Relaxed point defects in Ca3Ir3In (Cmcm)

Each is one defect in a periodic cell, named by the atoms that it adds and removes. Nearby atoms may have rearranged, and its site needn't be the most stable one. Unless it was free, the lattice is the bulk crystal's, which may come from another functional.

One Ca vacancy (Ca29In10Ir30), relaxed in r2SCAN:
69
Lattice="0 -10.4147 0 -11.0107 5.2074 0 0 0 -13.7515" pbc="T T T"
In 0 -10.329 -13.708
In -6.595 -5.208 -13.748
In -2.153 -5.228 -13.738
In -8.858 -0.02 -13.738
In -4.416 0 -13.748
Ir -4.367 -4.402 -12.465
Ir 0 -4.253 -12.487
Ir -6.643 0.806 -12.465
Ir -8.763 -4.413 -12.415
Ir -2.247 0.794 -12.415
Ca -2.199 -2.177 -12.271
Ca -8.811 3.03 -12.271
Ca -4.426 -7.433 -12.243
Ca -6.584 -2.226 -12.243
Ca 0 -10.319 -10.36
Ca -2.111 -5.255 -10.386
Ca -8.9 -0.048 -10.386
Ir -2.254 -8.432 -10.282
Ca -6.603 -5.213 -10.32
Ir -8.757 -3.225 -10.282
Ir -4.374 -3.223 -10.328
Ir 0 -3.142 -10.315
Ca -4.408 -0.005 -10.32
Ir -6.636 1.985 -10.328
Ca -4.413 -7.42 -8.384
Ca 0 -7.429 -8.383
Ca -6.598 -2.213 -8.384
Ca -2.197 -2.211 -8.396
Ca -8.814 2.996 -8.396
Ir -8.791 -4.393 -8.152
Ir -4.396 -4.385 -8.188
Ir 0 -4.386 -8.205
Ir -6.615 0.822 -8.188
Ir -2.22 0.814 -8.152
In -6.587 -5.217 -6.867
In -2.204 -5.225 -6.896
In -8.806 -0.017 -6.896
In -4.424 -0.009 -6.867
In 0 -0.007 -6.884
Ir -8.807 -6.051 -5.582
Ir -4.398 -6.059 -5.555
Ir 0 -6.052 -5.608
Ir -6.613 -0.852 -5.555
Ir -2.204 -0.843 -5.582
Ca -2.206 -8.221 -5.372
Ca -8.804 -3.013 -5.372
Ca -4.402 -3.012 -5.383
Ca 0 -3.012 -5.387
Ca -6.608 2.195 -5.383
Ir 0 -7.22 -3.467
Ca 0 -10.412 -3.431
Ir -4.397 -7.23 -3.413
Ca -6.608 -5.213 -3.418
Ca -2.192 -5.208 -3.434
Ir -6.614 -2.023 -3.413
Ir -2.205 -2.002 -3.43
Ca -8.819 -0.001 -3.434
Ca -4.402 -0.006 -3.418
Ir -8.806 3.205 -3.43
Ca -4.392 -3.004 -1.49
Ca 0 -2.971 -1.479
Ca -6.619 2.203 -1.49
Ca -2.15 -8.182 -1.415
Ir 0 -5.976 -1.374
Ca -8.861 -2.975 -1.415
Ir -4.384 -6.058 -1.27
Ir -8.82 -6 -1.3
Ir -6.627 -0.851 -1.27
Ir -2.19 -0.792 -1.3
